Relaxed structures: Pca21 Bi2MoO6(100) on Cmc21 SrBi2Ta2O9(100)

1 cell of Bi2MoO6(100) on 3 of SrBi2Ta2O9(100), with [001] along [010]; the film is strained by +2.3% and +1.1% in the plane and −0.5% along its normal. The learned potential PET-MAD placed the film on the substrate, for up to three pairs of terminations. DFT then relaxed up to 6 Å on each side of the interface, with the rest of the substrate held and the rest of the film rigid, and the same atoms of each slab alone.

The interface (52 Bi, 14 Mo, 192 O, 12 Sr and 24 Ta atoms), relaxed in r2SCAN+rVV10:
294
Lattice="0 5.5331 0 -16.554 0 0 0 0 60.48" pbc="T T F"
O -15.161 0.342 6.963
O -9.643 0.342 6.963
O -4.125 0.342 6.963
O -12.399 5.213 6.963
O -6.881 5.213 6.963
O -1.363 5.213 6.963
Bi -11.257 0.95 8.073
Bi -5.739 0.95 8.073
Bi -0.221 0.95 8.073
Bi -14.017 4.596 8.061
Bi -8.499 4.596 8.061
Bi -2.981 4.596 8.061
O -13.682 0.779 9.374
O -8.164 0.779 9.374
O -2.646 0.779 9.374
O -16.439 4.758 9.374
O -10.921 4.758 9.374
O -5.403 4.758 9.374
O -12.26 2.709 11.113
O -6.742 2.709 11.113
O -1.224 2.709 11.113
O -15.021 2.82 11.119
O -9.503 2.82 11.119
O -3.985 2.82 11.119
Ta -13.72 1.353 11.175
Ta -8.202 1.353 11.175
Ta -2.684 1.353 11.175
Ta -16.48 4.178 11.174
Ta -10.962 4.178 11.174
Ta -5.444 4.178 11.174
O -15.109 0.042 11.633
O -9.591 0.042 11.633
O -4.073 0.042 11.633
O -12.349 5.49 11.634
O -6.831 5.49 11.634
O -1.313 5.49 11.634
Sr -16.52 1.392 13.251
Sr -11.002 1.392 13.251
Sr -5.484 1.392 13.251
O -13.663 1.611 13.251
O -8.145 1.611 13.251
O -2.627 1.611 13.251
O -16.422 3.922 13.251
O -10.904 3.922 13.251
O -5.386 3.922 13.251
Sr -13.761 4.141 13.251
Sr -8.243 4.141 13.251
Sr -2.725 4.141 13.251
O -15.144 0.084 14.964
O -9.626 0.084 14.964
O -4.108 0.084 14.964
O -12.385 5.449 14.964
O -6.867 5.449 14.964
O -1.349 5.449 14.964
Ta -13.722 1.373 15.353
Ta -8.204 1.373 15.353
Ta -2.686 1.373 15.353
O -12.19 2.648 15.352
O -6.672 2.648 15.352
O -1.154 2.648 15.352
O -14.949 2.885 15.352
O -9.431 2.885 15.352
O -3.913 2.885 15.352
Ta -16.48 4.16 15.353
Ta -10.963 4.16 15.353
Ta -5.444 4.16 15.353
O -13.643 1.032 17.201
O -8.125 1.032 17.201
O -2.607 1.032 17.201
O -16.402 4.501 17.201
O -10.884 4.501 17.201
O -5.366 4.501 17.201
Bi -11.249 1.216 18.195
Bi -5.731 1.216 18.195
Bi -0.213 1.216 18.195
Bi -14.008 4.317 18.195
Bi -8.49 4.317 18.195
Bi -2.972 4.317 18.195
O -12.499 2.712 19.407
O -6.981 2.712 19.407
O -1.463 2.712 19.407
O -15.258 2.821 19.407
O -9.74 2.821 19.407
O -4.222 2.821 19.407
O -15.258 0.055 19.472
O -9.74 0.055 19.472
O -4.222 0.055 19.472
O -12.499 5.478 19.472
O -6.981 5.478 19.472
O -1.463 5.478 19.472
Bi -14.008 1.55 20.684
Bi -8.49 1.55 20.684
Bi -2.972 1.55 20.684
Bi -11.249 3.983 20.684
Bi -5.731 3.983 20.684
Bi -0.213 3.983 20.684
O -16.402 1.734 21.678
O -10.884 1.734 21.678
O -5.366 1.734 21.678
O -13.643 3.799 21.678
O -8.125 3.799 21.678
O -2.607 3.799 21.678
O -14.949 0.118 23.527
O -9.431 0.118 23.527
O -3.913 0.118 23.527
Ta -16.48 1.393 23.527
Ta -10.963 1.393 23.527
Ta -5.444 1.393 23.527
Ta -13.722 4.14 23.527
Ta -8.204 4.14 23.527
Ta -2.686 4.14 23.527
O -12.19 5.415 23.527
O -6.672 5.415 23.527
O -1.154 5.415 23.527
O -12.385 2.682 23.915
O -6.867 2.682 23.915
O -1.349 2.682 23.915
O -15.144 2.851 23.915
O -9.626 2.851 23.915
O -4.108 2.851 23.915
O -16.422 1.156 25.628
O -10.904 1.156 25.628
O -5.386 1.156 25.628
Sr -13.761 1.375 25.628
Sr -8.243 1.375 25.628
Sr -2.725 1.375 25.628
Sr -16.52 4.158 25.628
Sr -11.002 4.158 25.628
Sr -5.484 4.158 25.628
O -13.663 4.378 25.628
O -8.145 4.378 25.628
O -2.627 4.378 25.628
O -6.818 2.729 27.21
O -12.352 2.73 27.291
O -1.31 2.727 27.278
O -15.114 2.797 27.26
O -9.591 2.803 27.311
O -4.069 2.809 27.285
O -15.038 0.037 27.739
Ta -16.491 1.403 27.705
Ta -10.956 1.404 27.726
Ta -5.457 1.431 27.726
Ta -13.736 4.124 27.691
Ta -8.184 4.135 27.696
Ta -2.691 4.132 27.733
O -6.745 5.505 27.728
O -1.233 5.478 27.746
O -9.524 0.034 27.756
O -3.994 0.058 27.795
O -12.294 5.485 27.751
O -16.41 1.871 29.539
O -5.499 1.996 29.546
O -13.729 3.595 29.531
O -7.967 3.625 29.464
O -2.611 3.587 29.54
O -10.93 1.833 29.554
Bi -11.307 4.174 30.561
Bi -13.623 1.746 30.72
Bi -8.75 1.928 30.842
Bi -0.04 3.58 30.814
Bi -5.831 3.781 30.773
Bi -2.986 1.914 30.919
O -9.569 3.724 31.543
O -12.218 2.763 31.838
O -15.056 2.694 31.942
O -4.267 3.094 31.946
O -1.371 2.605 31.989
O -11.984 0.018 32.106
O -7.133 2.775 32.076
O -9.615 1.292 32.784
Mo -11.275 0.918 33.556
Bi -8.392 3.432 33.89
Bi -14.021 3.578 33.959
O -12.928 1.397 34.128
O -10.784 5.23 34.679
O -10.728 2.511 34.777
O -7.169 2.068 34.942
O -7.044 4.751 34.939
O -15.388 4.964 34.941
O -15.288 2.313 35.064
O -2.622 4.634 35.348
O -4.274 1.331 35.452
O -12.835 4.006 35.889
Bi -5.707 3.226 36.084
Bi -14.279 0.74 36.23
Bi -8.109 0.529 36.346
Mo -2.929 0.516 36.293
Mo -11.155 3.412 36.32
Bi -0.133 3.505 36.316
O -1.264 1.203 36.538
O -9.43 3.875 36.637
O -11.534 2.093 37.379
O -3.349 2.551 37.532
O -6.882 2.063 37.578
O -15.455 4.952 37.623
O -15.46 2.185 37.741
O -6.872 4.806 37.67
O -3.496 5.345 37.86
O -11.465 4.856 37.974
O -1.245 4.019 38.587
O -9.465 1.101 38.675
Bi -8.202 3.277 38.91
Bi -0.139 0.598 38.95
Mo -2.95 3.426 38.978
Mo -11.203 0.675 39.102
Bi -14.13 3.329 39.149
Bi -5.65 0.446 39.188
O -13.007 1.186 39.386
O -4.69 3.854 39.468
O -2.592 2.103 40.109
O -10.926 2.624 40.17
O -7.077 2.089 40.336
O -15.367 4.928 40.337
O -15.371 2.157 40.477
O -7.084 4.854 40.482
O -10.935 5.395 40.648
O -2.594 4.868 40.705
O -4.694 1.086 41.347
O -13.001 3.952 41.432
Bi -5.809 3.278 41.643
Bi -14.091 0.572 41.654
Mo -11.232 3.435 41.717
Mo -2.942 0.661 41.814
Bi -8.385 0.519 41.903
Bi -0.094 3.359 41.884
O -1.169 1.158 42.133
O -9.466 3.821 42.171
O -11.506 2.082 42.808
O -3.261 2.593 42.912
O -7.098 2.077 43.053
O -15.362 4.918 43.071
O -15.361 2.154 43.19
O -7.099 4.843 43.207
O -3.261 5.363 43.347
O -11.512 4.849 43.449
O -9.471 1.051 44.089
O -1.168 3.924 44.123
Bi -0.092 0.595 44.375
Bi -8.374 3.29 44.365
Mo -2.942 3.427 44.442
Mo -11.238 0.668 44.543
Bi -5.815 0.513 44.619
Bi -14.094 3.337 44.607
O -13.007 1.186 44.831
O -4.69 3.854 44.912
O -2.592 2.103 45.553
O -10.926 2.624 45.615
O -7.077 2.089 45.781
O -15.367 4.928 45.781
O -15.371 2.157 45.921
O -7.084 4.854 45.926
O -2.594 4.868 46.149
O -10.935 5.395 46.093
O -4.694 1.086 46.791
O -13.001 3.952 46.877
Bi -14.091 0.572 47.099
Bi -5.809 3.278 47.088
Mo -11.232 3.435 47.162
Bi -8.244 0.571 47.326
Mo -2.967 0.668 47.274
Bi -0.137 3.332 47.337
O -9.518 3.835 47.634
O -1.21 1.226 47.691
O -11.64 2.127 48.317
O -3.422 2.624 48.301
O -6.986 2.062 48.548
O -15.393 4.936 48.534
O -15.402 2.188 48.66
O -6.991 4.878 48.715
O -3.361 5.365 48.743
O -11.572 4.92 48.901
O -9.457 1.158 49.24
O -1.28 4.031 49.703
Mo -11.079 0.728 49.9
Bi -0.095 0.653 49.905
Bi -8.341 3.207 49.898
Mo -2.965 3.311 49.889
Bi -14.184 3.442 50.047
Bi -5.931 0.358 50.282
O -12.755 1.161 50.656
O -4.424 4.009 50.672
O -2.631 1.905 50.829
O -10.551 2.59 51.018
O -7.547 1.69 51.235
O -15.213 4.988 51.209
O -10.326 5.387 51.332
O -15.249 2.131 51.352
O -7.288 4.635 51.536
O -12.705 4.144 52.348
Bi -14 0.735 52.36
Bi -8.599 0.367 52.572
Mo -11.168 3.243 52.589
O -11.593 1.812 53.461
O -9.829 3.971 53.489

The strained slab of Pca21 Bi2MoO6(100) alone (28 Bi, 14 Mo and 84 O atoms), relaxed in r2SCAN+rVV10:
126
Lattice="0 5.5331 0 -16.554 0 0 0 0 34.56" pbc="T T F"
O -9.805 1.226 6.914
O -11.571 4.588 6.968
Mo -11.134 0.49 7.829
Bi -8.576 3.116 7.833
Bi -13.955 3.483 8.048
O -12.672 1.387 8.081
O -7.317 1.878 8.927
O -15.211 4.882 9.049
O -10.325 2.628 9.067
O -15.173 2.205 9.19
O -7.535 4.47 9.176
O -10.489 5.374 9.386
O -4.215 1.217 9.601
O -2.477 4.587 9.579
O -12.72 3.964 9.751
Bi -5.978 3.226 10.186
Bi -14.165 0.654 10.364
Mo -2.874 0.484 10.467
Bi -0.068 3.405 10.474
Mo -11.05 3.493 10.511
Bi -8.315 0.461 10.554
O -1.218 1.251 10.705
O -9.44 3.913 11.18
O -11.568 2.141 11.485
O -6.974 2.101 11.7
O -3.363 2.535 11.688
O -15.395 4.94 11.749
O -6.864 4.787 11.803
O -15.381 2.149 11.877
O -11.624 4.893 12.091
O -3.445 5.347 12.055
O -1.209 3.983 12.695
O -9.507 1.077 12.792
Bi -0.108 0.576 13.066
Bi -8.202 3.31 13.13
Mo -2.938 3.418 13.111
Bi -5.631 0.429 13.314
Mo -11.23 0.67 13.25
Bi -14.108 3.324 13.311
O -12.996 1.185 13.536
O -4.679 3.854 13.618
O -2.581 2.103 14.259
O -10.915 2.624 14.32
O -7.066 2.089 14.486
O -15.356 4.928 14.486
O -15.36 2.156 14.626
O -7.073 4.854 14.632
O -10.924 5.395 14.798
O -2.583 4.868 14.855
O -4.683 1.085 15.497
O -12.99 3.952 15.582
Bi -14.08 0.572 15.804
Bi -5.798 3.278 15.793
Mo -11.221 3.435 15.867
Mo -2.931 0.661 15.964
Bi -0.083 3.359 16.034
Bi -8.374 0.518 16.053
O -1.157 1.158 16.282
O -9.454 3.821 16.321
O -11.495 2.081 16.958
O -3.25 2.592 17.061
O -7.087 2.077 17.203
O -15.351 4.918 17.221
O -15.35 2.153 17.34
O -7.088 4.843 17.357
O -3.25 5.363 17.496
O -11.501 4.849 17.599
O -9.46 1.05 18.239
O -1.157 3.924 18.273
Bi -0.081 0.595 18.525
Bi -8.363 3.29 18.515
Mo -2.93 3.427 18.592
Mo -11.226 0.668 18.692
Bi -5.803 0.512 18.768
Bi -14.083 3.337 18.757
O -12.996 1.185 18.98
O -4.679 3.854 19.062
O -2.581 2.103 19.703
O -10.915 2.624 19.764
O -7.066 2.089 19.93
O -15.356 4.928 19.931
O -15.36 2.156 20.071
O -7.073 4.854 20.076
O -10.924 5.395 20.242
O -2.583 4.868 20.299
O -4.683 1.085 20.941
O -12.99 3.952 21.026
Bi -14.08 0.572 21.248
Bi -5.798 3.278 21.237
Mo -11.221 3.435 21.311
Mo -2.956 0.668 21.423
Bi -8.233 0.571 21.475
Bi -0.126 3.331 21.486
O -1.198 1.225 21.84
O -9.507 3.835 21.784
O -11.629 2.127 22.466
O -3.411 2.624 22.45
O -6.975 2.062 22.698
O -15.382 4.936 22.684
O -15.391 2.188 22.809
O -6.98 4.877 22.865
O -3.35 5.365 22.892
O -11.561 4.92 23.051
O -9.446 1.158 23.39
O -1.269 4.031 23.853
Mo -11.068 0.728 24.049
Bi -8.33 3.207 24.047
Mo -2.954 3.311 24.039
Bi -0.084 0.653 24.054
Bi -14.173 3.441 24.197
Bi -5.919 0.357 24.432
O -12.744 1.161 24.805
O -4.413 4.009 24.821
O -2.62 1.904 24.979
O -10.54 2.59 25.168
O -7.536 1.69 25.385
O -15.202 4.987 25.359
O -15.238 2.131 25.502
O -10.315 5.387 25.482
O -7.277 4.635 25.686
Bi -13.989 0.735 26.51
O -12.694 4.143 26.497
Bi -8.588 0.366 26.721
Mo -11.157 3.243 26.738
O -11.582 1.811 27.611
O -9.818 3.971 27.639
